Relaxed point defects in CBe2 (Fm-3m)

Each is one defect in a periodic cell, named by the atoms that it adds and removes. Nearby atoms may have rearranged, and its site needn't be the most stable one. Unless it was free, the lattice is the bulk crystal's, which may come from another functional.

B in place of one C atom (BBe144C71, charge -1), relaxed in r2SCAN+rVV10:
216
Lattice="-8.637 -6.4778 6.4778 -8.637 -6.4778 -6.4778 8.637 -6.4778 6.4778" pbc="T T T"
C -6.457 -6.478 -4.298
Be -9.718 -7.559 -3.246
Be -7.555 -7.559 -3.246
Be -5.397 -7.553 -3.237
Be -5.397 -5.402 -3.237
C -10.797 -8.639 -2.155
C -6.477 -8.639 -2.155
C -8.637 -6.478 -2.159
C -4.314 -6.478 -2.155
Be -11.876 -9.716 -1.082
Be -9.718 -9.718 -1.079
Be -7.556 -9.718 -1.079
Be -5.398 -9.716 -1.081
Be -3.24 -9.715 -1.075
Be -9.716 -7.557 -1.082
Be -7.558 -7.557 -1.082
Be -5.398 -7.558 -1.078
Be -3.239 -7.556 -1.08
Be -5.398 -5.398 -1.078
Be -3.239 -5.399 -1.08
Be -3.24 -3.24 -1.075
C -10.798 -10.797 0
C -6.476 -10.797 0
C -2.179 -10.775 0
C -8.637 -8.639 0
C -4.323 -8.632 0
C 0 -8.637 0
C -6.479 -6.478 0
C -2.158 -6.478 0
C -4.323 -4.323 0
C 0 -4.319 0
C -2.179 -2.18 0
B 0 0 0
Be -14.043 -11.874 1.082
Be -11.881 -11.876 1.079
Be -9.717 -11.877 1.079
Be -7.557 -11.877 1.079
Be -5.393 -11.876 1.079
Be -3.231 -11.873 1.082
Be -1.075 -11.879 1.076
Be 1.076 -11.88 1.076
Be -11.876 -9.716 1.081
Be -9.718 -9.718 1.079
Be -7.556 -9.718 1.079
Be -5.398 -9.716 1.081
Be -3.24 -9.715 1.076
Be -1.082 -9.724 1.082
Be 1.082 -9.724 1.081
Be -9.716 -7.557 1.082
Be -7.558 -7.557 1.082
Be -5.398 -7.558 1.078
Be -3.239 -7.556 1.08
Be -1.079 -7.56 1.079
Be 1.079 -7.56 1.079
Be -5.398 -5.398 1.078
Be -3.239 -5.4 1.08
Be -1.079 -5.396 1.079
Be 1.079 -5.396 1.079
Be -3.24 -3.24 1.076
Be -1.082 -3.232 1.082
Be 1.081 -3.232 1.082
Be -1.076 -1.076 1.076
Be 1.076 -1.076 1.076
C -10.798 -12.956 2.158
C -6.476 -12.955 2.158
C -2.179 -12.955 2.18
C -12.953 -10.795 2.16
C -8.637 -10.803 2.153
C -4.321 -10.795 2.161
C 0 -10.775 2.18
C -10.797 -8.639 2.155
C -6.477 -8.639 2.155
C -2.16 -8.633 2.161
C 2.16 -8.633 2.161
C -8.637 -6.478 2.159
C -4.314 -6.478 2.155
C 0 -6.478 2.162
C -2.16 -4.323 2.161
C 2.16 -4.323 2.161
C 0 -2.18 2.18
Be -11.876 -14.037 3.24
Be -9.718 -14.035 3.238
Be -7.556 -14.035 3.238
Be -5.398 -14.037 3.24
Be -3.24 -14.031 3.24
Be -11.876 -11.874 3.24
Be -9.718 -11.877 3.238
Be -7.556 -11.877 3.238
Be -5.398 -11.874 3.24
Be -3.24 -11.88 3.24
Be -1.081 -11.874 3.232
Be 1.082 -11.874 3.232
Be -11.876 -9.716 3.24
Be -9.712 -9.718 3.238
Be -7.562 -9.718 3.238
Be -5.399 -9.716 3.24
Be -3.238 -9.717 3.238
Be -1.075 -9.715 3.24
Be 1.075 -9.715 3.24
Be 3.239 -9.718 3.238
Be -9.719 -7.56 3.246
Be -7.556 -7.56 3.246
Be -5.397 -7.553 3.237
Be -3.239 -7.559 3.238
Be -1.081 -7.557 3.24
Be 1.081 -7.557 3.24
Be 3.239 -7.559 3.238
Be -5.397 -5.403 3.237
Be -3.239 -5.397 3.238
Be -1.081 -5.399 3.24
Be 1.081 -5.399 3.24
Be 3.239 -5.396 3.238
Be -3.238 -3.238 3.238
Be -1.075 -3.24 3.24
Be 1.075 -3.24 3.24
Be 3.238 -3.238 3.238
C -10.797 -15.111 4.317
C -6.477 -15.111 4.317
C -8.637 -12.956 4.316
C -4.323 -12.955 4.323
C -10.797 -10.8 4.317
C -6.477 -10.801 4.317
C -2.16 -10.794 4.323
C 2.16 -10.794 4.323
C -8.637 -8.658 4.298
C -4.316 -8.639 4.317
C 0 -8.631 4.325
C 4.316 -8.638 4.317
C -6.458 -6.478 4.298
C -2.161 -6.478 4.32
C 2.161 -6.478 4.32
C -4.316 -4.317 4.317
C 0 -4.325 4.325
C 4.316 -4.317 4.317
Be -9.718 -16.201 5.396
Be -7.555 -16.201 5.396
Be -5.397 -16.193 5.402
Be -9.716 -14.037 5.399
Be -7.558 -14.037 5.399
Be -5.398 -14.034 5.398
Be -3.239 -14.036 5.4
Be -9.716 -11.874 5.399
Be -7.558 -11.874 5.399
Be -5.398 -11.877 5.398
Be -3.239 -11.875 5.4
Be -1.079 -11.876 5.396
Be 1.079 -11.876 5.396
Be -9.719 -9.71 5.396
Be -7.556 -9.71 5.396
Be -5.397 -9.718 5.402
Be -3.239 -9.718 5.396
Be -1.081 -9.715 5.399
Be 1.081 -9.715 5.399
Be 3.239 -9.717 5.397
Be -9.713 -7.554 5.402
Be -7.562 -7.554 5.402
Be -5.406 -7.56 5.396
Be -3.244 -7.557 5.398
Be -1.08 -7.557 5.399
Be 1.08 -7.557 5.399
Be 3.244 -7.557 5.399
Be 5.406 -7.56 5.396
Be -5.406 -5.396 5.396
Be -3.244 -5.399 5.398
Be -1.08 -5.399 5.399
Be 1.08 -5.399 5.399
Be 3.244 -5.398 5.399
Be 5.407 -5.396 5.396
C -6.458 -17.253 6.477
C -4.314 -15.11 6.477
C -6.479 -12.956 6.478
C -2.158 -12.955 6.478
C -4.314 -10.801 6.478
C 0 -10.794 6.478
C -6.458 -8.658 6.478
C -2.161 -8.636 6.478
C 2.161 -8.636 6.478
C -4.32 -6.478 6.478
C 0 -6.478 6.478
C 4.32 -6.478 6.478
Be -5.397 -16.193 7.553
Be -5.398 -14.034 7.558
Be -3.239 -14.035 7.556
Be -5.398 -11.877 7.558
Be -3.239 -11.876 7.556
Be -1.079 -11.876 7.56
Be 1.079 -11.877 7.56
Be -5.397 -9.718 7.553
Be -3.239 -9.718 7.559
Be -1.081 -9.715 7.557
Be 1.081 -9.715 7.557
Be 3.239 -9.718 7.559
Be -5.407 -7.56 7.559
Be -3.244 -7.557 7.557
Be -1.08 -7.557 7.557
Be 1.08 -7.557 7.557
Be 3.244 -7.557 7.557
Be 5.406 -7.559 7.56
C -4.323 -12.956 8.632
C -2.16 -10.794 8.633
C 2.16 -10.795 8.633
C -4.316 -8.638 8.638
C 0 -8.631 8.631
C 4.316 -8.638 8.639
Be -3.24 -14.031 9.715
Be -3.24 -11.88 9.715
Be -1.082 -11.874 9.724
Be 1.081 -11.874 9.724
Be -3.238 -9.718 9.717
Be -1.075 -9.716 9.715
Be 1.075 -9.716 9.715
Be 3.238 -9.717 9.717
C -2.18 -12.956 10.775
C 0 -10.776 10.775
Be -1.076 -11.88 11.88
Be 1.076 -11.88 11.88
